Relaxed crystal structures

SrNi2O2 (I41/amd), relaxed in r2SCAN:
{"group": "I4_1/amd", "origin": 2, "cell": {"a": 5.468, "c": 9.597}, "sites": [["Sr", "4a", 0, 0.75, 0.125], ["Ni", "8d", 0, 0, 0.5], ["O", "8e", 0, 0.25, 0.6221]]}

SrCo2S2 (I4/mmm), relaxed in r2SCAN:
{"group": "I4/mmm", "cell": {"a": 3.711, "c": 12.349}, "sites": [["Sr", "2a", 0, 0, 0], ["Co", "4d", 0, 0.5, 0.25], ["S", "4e", 0, 0, 0.3614]]}

SrCo2S2 (I4/mmm), no spin, relaxed in r2SCAN:
{"group": "I4/mmm", "cell": {"a": 3.683, "c": 11.735}, "sites": [["Sr", "2a", 0, 0, 0], ["Co", "4d", 0, 0.5, 0.25], ["S", "4e", 0, 0, 0.3545]]}

SrTi2O2 (R-3m), relaxed in r2SCAN:
{"group": "R-3m", "cell": {"a": 3.116, "c": 24.036}, "sites": [["Sr", "3a", 0, 0, 0], ["Ti", "6c", 0, 0, 0.2128], ["O", "6c", 0, 0, 0.404]]}

SrZn2F2 (P-3m1), relaxed in r2SCAN:
{"group": "P-3m1", "cell": {"a": 4.184, "c": 6.08}, "sites": [["Sr", "1a", 0, 0, 0], ["Zn", "2d", "1/3", "2/3", 0.4613], ["F", "2d", "1/3", "2/3", 0.1086]]}
